Relaxed structures from a DFT study of Al(CH2CHCH2)(C2H5) adsorbed on Al/Ir-terminated IrAl(110)

They can include metastable forms and reference structures, such as a clean host or a free molecule. Learned potentials proposed many of the starting structures, and made any amorphous part.

A slab (Al33C5H10Ir32), relaxed in rev-vdW-DF2 with the first 32 atoms held:
80
Lattice="10.4141 0 0 -3.4714 9.8185 0 0 0 25" pbc="T T F"
Ir 0.868 1.227 6
Al 3.471 1.227 6
Ir 6.075 1.227 6
Al 8.678 1.227 6
Al 0 3.682 6
Ir 2.603 3.682 6
Al 5.207 3.682 6
Ir 7.81 3.682 6
Ir -0.868 6.136 6
Al 1.736 6.136 6
Ir 4.339 6.136 6
Al 6.943 6.136 6
Al -1.736 8.591 6
Ir 0.868 8.591 6
Al 3.471 8.591 6
Ir 6.075 8.591 6
Al 0 0 8.126
Ir 2.603 0 8.126
Al 5.207 0 8.126
Ir 7.81 0 8.126
Ir -0.868 2.455 8.126
Al 1.736 2.455 8.126
Ir 4.339 2.455 8.126
Al 6.943 2.455 8.126
Al -1.736 4.909 8.126
Ir 0.868 4.909 8.126
Al 3.471 4.909 8.126
Ir 6.075 4.909 8.126
Ir -2.603 7.364 8.126
Al 0 7.364 8.126
Ir 2.603 7.364 8.126
Al 5.207 7.364 8.126
Ir 0.862 1.234 10.191
Al 3.479 1.243 10.245
Ir 6.079 1.224 10.195
Ir 2.589 3.691 10.194
Ir 7.809 3.68 10.199
Ir 4.333 6.142 10.203
Ir -0.892 6.163 10.241
Ir 0.873 8.586 10.214
Ir 6.106 8.564 10.226
Al 8.676 1.221 10.276
Al -0.01 3.679 10.252
Al 5.199 3.673 10.258
Al 1.733 6.14 10.307
Al 6.94 6.13 10.298
Al -1.733 8.601 10.303
Al 3.474 8.596 10.259
Ir 2.632 0.091 12.257
Ir 4.338 2.442 12.274
Ir -0.858 2.465 12.276
Ir 0.859 4.896 12.325
Ir 6.055 4.861 12.272
Ir 4.334 9.792 12.27
Al 0 0.035 12.433
Al -1.727 4.892 12.444
Ir 2.6 7.369 12.351
Ir 7.797 7.374 12.435
Al 6.937 2.42 12.519
Al 3.472 4.877 12.472
Al 5.17 7.335 12.469
Al -0.032 7.442 12.527
Al 5.223 0 12.554
Al 1.747 2.503 12.581
Al 1.399 6.301 14.369
C -1.835 6.9 14.49
C 7.412 7.728 14.572
H -2.003 5.843 14.745
C -0.445 7.374 14.829
H 6.483 7.271 14.927
H -0.405 8.478 14.865
H -2.865 8.76 14.912
H 3.487 4.168 15.564
H 4.317 5.729 15.569
H -0.216 7.031 15.86
C 3.549 5.134 16.092
C 2.2 5.858 16.123
H 1.455 5.25 16.671
H 2.285 6.806 16.687
H 3.935 4.924 17.103

A slab (Al33C5H10Ir32), relaxed in rev-vdW-DF2 with the first 32 atoms held:
80
Lattice="10.4141 0 0 -3.4714 9.8185 0 0 0 25" pbc="T T F"
Ir 0.868 1.227 6
Al 3.471 1.227 6
Ir 6.075 1.227 6
Al 8.678 1.227 6
Al 0 3.682 6
Ir 2.603 3.682 6
Al 5.207 3.682 6
Ir 7.81 3.682 6
Ir -0.868 6.136 6
Al 1.736 6.136 6
Ir 4.339 6.136 6
Al 6.943 6.136 6
Al -1.736 8.591 6
Ir 0.868 8.591 6
Al 3.471 8.591 6
Ir 6.075 8.591 6
Al 0 0 8.126
Ir 2.603 0 8.126
Al 5.207 0 8.126
Ir 7.81 0 8.126
Ir -0.868 2.455 8.126
Al 1.736 2.455 8.126
Ir 4.339 2.455 8.126
Al 6.943 2.455 8.126
Al -1.736 4.909 8.126
Ir 0.868 4.909 8.126
Al 3.471 4.909 8.126
Ir 6.075 4.909 8.126
Ir -2.603 7.364 8.126
Al 0 7.364 8.126
Ir 2.603 7.364 8.126
Al 5.207 7.364 8.126
Ir 0.867 1.224 10.2
Ir 6.038 1.249 10.226
Al -0.001 3.67 10.25
Ir 2.636 3.668 10.24
Ir 7.818 3.678 10.192
Ir -0.855 6.125 10.194
Ir 4.334 6.138 10.213
Al 6.956 6.149 10.247
Ir 0.875 8.588 10.203
Ir 6.072 8.594 10.195
Al 3.466 1.222 10.301
Al 8.673 1.223 10.277
Al 5.215 3.688 10.303
Al 1.74 6.135 10.305
Al -1.741 8.581 10.259
Al 3.475 8.597 10.255
Ir -0.862 2.469 12.275
Ir 0.857 4.895 12.322
Ir 6.15 4.965 12.258
Ir 2.612 7.366 12.342
Ir 7.801 7.362 12.276
Ir -0.909 9.782 12.275
Ir 4.312 9.802 12.269
Ir 4.353 2.45 12.437
Al 1.717 2.456 12.444
Al 6.975 2.464 12.434
Al 3.554 4.909 12.527
Al -0.029 7.354 12.476
Al 1.717 9.776 12.472
Al 6.909 9.804 12.52
Al -1.695 4.94 12.582
Al 5.204 7.379 12.554
Al 1.985 5.875 14.358
C 3.64 3.033 14.492
C 4.811 2.211 14.575
H 2.7 2.519 14.744
C 3.618 4.502 14.83
H 4.69 1.183 14.931
H 5.737 2.685 14.915
H 4.643 4.911 14.877
H 3.206 4.603 15.857
H 0.389 7.156 15.869
H 2.594 8.433 16.044
C 1.341 6.632 16.067
C 2.35 7.594 16.715
H 1.092 5.807 16.759
H 3.303 7.092 16.953
H 1.969 8.022 17.656

A slab (Al33C5H10Ir32), relaxed in rev-vdW-DF2 with the first 32 atoms held:
80
Lattice="10.4141 0 0 -3.4714 9.8185 0 0 0 25" pbc="T T F"
Ir 0.868 1.227 6
Al 3.471 1.227 6
Ir 6.075 1.227 6
Al 8.678 1.227 6
Al 0 3.682 6
Ir 2.603 3.682 6
Al 5.207 3.682 6
Ir 7.81 3.682 6
Ir -0.868 6.136 6
Al 1.736 6.136 6
Ir 4.339 6.136 6
Al 6.943 6.136 6
Al -1.736 8.591 6
Ir 0.868 8.591 6
Al 3.471 8.591 6
Ir 6.075 8.591 6
Al 0 0 8.126
Ir 2.603 0 8.126
Al 5.207 0 8.126
Ir 7.81 0 8.126
Ir -0.868 2.455 8.126
Al 1.736 2.455 8.126
Ir 4.339 2.455 8.126
Al 6.943 2.455 8.126
Al -1.736 4.909 8.126
Ir 0.868 4.909 8.126
Al 3.471 4.909 8.126
Ir 6.075 4.909 8.126
Ir -2.603 7.364 8.126
Al 0 7.364 8.126
Ir 2.603 7.364 8.126
Al 5.207 7.364 8.126
Ir 0.861 1.231 10.192
Ir 6.041 1.242 10.239
Al 8.679 1.239 10.247
Ir 2.64 3.661 10.226
Ir 7.811 3.685 10.199
Ir -0.864 6.134 10.196
Ir 4.331 6.14 10.203
Al -1.748 8.578 10.247
Ir 0.874 8.588 10.214
Ir 6.063 8.601 10.194
Al 3.464 1.221 10.303
Al 0.006 3.686 10.277
Al 5.212 3.688 10.3
Al 1.732 6.131 10.257
Al 6.948 6.147 10.259
Al 3.466 8.591 10.306
Ir 7.823 0.018 12.314
Ir 9.539 2.438 12.274
Ir 0.894 4.924 12.27
Ir 6.117 4.946 12.274
Ir -2.593 7.365 12.277
Ir -0.942 9.763 12.257
Al 1.702 2.443 12.434
Ir 4.325 2.462 12.437
Al 6.961 2.455 12.444
Ir 2.599 7.363 12.351
Al 5.127 0.002 12.529
Al -1.703 4.922 12.52
Al 3.49 4.953 12.473
Al 5.237 7.374 12.476
Al 0.005 7.349 12.552
Al 6.903 9.789 12.581
Al 3.22 8.844 14.357
C 5.041 1.877 14.489
C 3.87 2.7 14.575
H 5.982 2.389 14.742
C 5.061 0.407 14.824
H 4.036 0 14.869
H 2.944 2.225 14.916
H 3.991 3.727 14.931
H 5.473 0.303 15.851
H 4.754 7.501 15.879
H 9.063 0.077 16.114
C 4.053 8.332 16.074
H 3.275 7.92 16.742
C 4.79 9.496 16.756
H 7.585 0.52 16.981
H 5.251 9.193 17.71

A slab (Al33C5H10Ir32), relaxed in rev-vdW-DF2 with the first 32 atoms held:
80
Lattice="10.4141 0 0 -3.4714 9.8185 0 0 0 25" pbc="T T F"
Ir 0.868 1.227 6
Al 3.471 1.227 6
Ir 6.075 1.227 6
Al 8.678 1.227 6
Al 0 3.682 6
Ir 2.603 3.682 6
Al 5.207 3.682 6
Ir 7.81 3.682 6
Ir -0.868 6.136 6
Al 1.736 6.136 6
Ir 4.339 6.136 6
Al 6.943 6.136 6
Al -1.736 8.591 6
Ir 0.868 8.591 6
Al 3.471 8.591 6
Ir 6.075 8.591 6
Al 0 0 8.126
Ir 2.603 0 8.126
Al 5.207 0 8.126
Ir 7.81 0 8.126
Ir -0.868 2.455 8.126
Al 1.736 2.455 8.126
Ir 4.339 2.455 8.126
Al 6.943 2.455 8.126
Al -1.736 4.909 8.126
Ir 0.868 4.909 8.126
Al 3.471 4.909 8.126
Ir 6.075 4.909 8.126
Ir -2.603 7.364 8.126
Al 0 7.364 8.126
Ir 2.603 7.364 8.126
Al 5.207 7.364 8.126
Ir 0.873 1.225 10.213
Ir 6.062 1.238 10.194
Al 8.666 1.215 10.247
Ir 2.571 3.696 10.24
Al 5.208 3.693 10.25
Ir 7.803 3.686 10.192
Ir -0.831 6.115 10.226
Ir 4.34 6.139 10.2
Ir 0.861 8.594 10.203
Ir 6.078 8.589 10.195
Al 3.467 1.228 10.305
Al -0.008 3.676 10.303
Al 1.741 6.142 10.301
Al 6.948 6.141 10.277
Al -1.74 8.586 10.255
Al 3.476 8.602 10.259
Ir 7.82 0.002 12.276
Ir 9.471 2.399 12.258
Ir 4.35 2.469 12.321
Ir 6.069 4.895 12.275
Ir -2.576 7.381 12.269
Ir 2.645 7.401 12.275
Ir -0.876 9.816 12.342
Ir 0.854 4.915 12.437
Al 3.49 4.908 12.444
Al 8.646 4.9 12.434
Al 5.236 0.01 12.476
Al 1.653 2.455 12.526
Al 0.018 7.407 12.471
Al 5.241 7.379 12.52
Al 6.902 2.425 12.582
Al 6.946 9.804 12.554
Al 3.224 1.492 14.358
C 1.567 4.332 14.492
C 0.395 5.154 14.575
H 2.506 4.847 14.743
C 1.592 2.863 14.832
H 0.568 2.453 14.88
H -0.531 4.679 14.915
H 0.515 6.182 14.93
H 4.819 0.202 15.861
H 2.005 2.765 15.858
C 3.875 0.738 16.065
H -0.878 8.775 16.06
C -0.61 9.61 16.729
H 4.141 1.564 16.75
H 1.921 0.308 16.981
H -0.221 9.175 17.664

A slab (Al33C5H10Ir32), relaxed in rev-vdW-DF2 with the first 32 atoms held:
80
Lattice="10.4141 0 0 -3.4714 9.8185 0 0 0 25" pbc="T T F"
Ir 0.868 1.227 6
Al 3.471 1.227 6
Ir 6.075 1.227 6
Al 8.678 1.227 6
Al 0 3.682 6
Ir 2.603 3.682 6
Al 5.207 3.682 6
Ir 7.81 3.682 6
Ir -0.868 6.136 6
Al 1.736 6.136 6
Ir 4.339 6.136 6
Al 6.943 6.136 6
Al -1.736 8.591 6
Ir 0.868 8.591 6
Al 3.471 8.591 6
Ir 6.075 8.591 6
Al 0 0 8.126
Ir 2.603 0 8.126
Al 5.207 0 8.126
Ir 7.81 0 8.126
Ir -0.868 2.455 8.126
Al 1.736 2.455 8.126
Ir 4.339 2.455 8.126
Al 6.943 2.455 8.126
Al -1.736 4.909 8.126
Ir 0.868 4.909 8.126
Al 3.471 4.909 8.126
Ir 6.075 4.909 8.126
Ir -2.603 7.364 8.126
Al 0 7.364 8.126
Ir 2.603 7.364 8.126
Al 5.207 7.364 8.126
Ir 0.906 1.205 10.218
Ir 6.077 1.227 10.199
Ir 2.59 3.689 10.21
Ir 7.819 3.678 10.195
Ir -0.864 6.123 10.202
Ir 4.32 6.155 10.203
Ir 0.852 8.604 10.214
Ir 6.069 8.592 10.198
Al 3.478 1.235 10.301
Al 8.687 1.23 10.277
Al -0.001 3.672 10.276
Al 5.215 3.691 10.265
Al 1.73 6.137 10.309
Al 6.932 6.127 10.255
Al -1.745 8.584 10.3
Al 3.473 8.603 10.27
Ir 7.808 -0.001 12.284
Ir -0.853 2.456 12.281
Ir 4.374 2.48 12.276
Ir 6.093 4.919 12.276
Ir 7.755 7.314 12.27
Ir 2.604 0.015 12.418
Ir 0.867 4.926 12.376
Al 3.515 4.912 12.444
Al -0.054 7.371 12.386
Ir 2.586 7.375 12.355
Al 5.22 -0.001 12.476
Al 1.744 2.494 12.494
Al 6.965 2.476 12.522
Al 6.922 9.803 12.454
Al -1.725 4.893 12.565
Al 5.167 7.346 12.57
Al 1.653 6.255 14.417
C -0.74 9.79 14.645
H 1.817 0.512 14.92
H -1.772 7.917 14.941
H 3.619 0.508 15.002
C -0.793 8.406 15.042
H 3.349 3.653 15.355
H 4.493 4.998 15.427
C 0.247 7.643 15.562
C 3.63 4.546 15.941
H 1.125 8.184 15.94
C 2.464 5.527 16.082
H -0.051 6.755 16.133
H 1.637 5.053 16.644
H 2.775 6.399 16.688
H 3.99 4.187 16.92
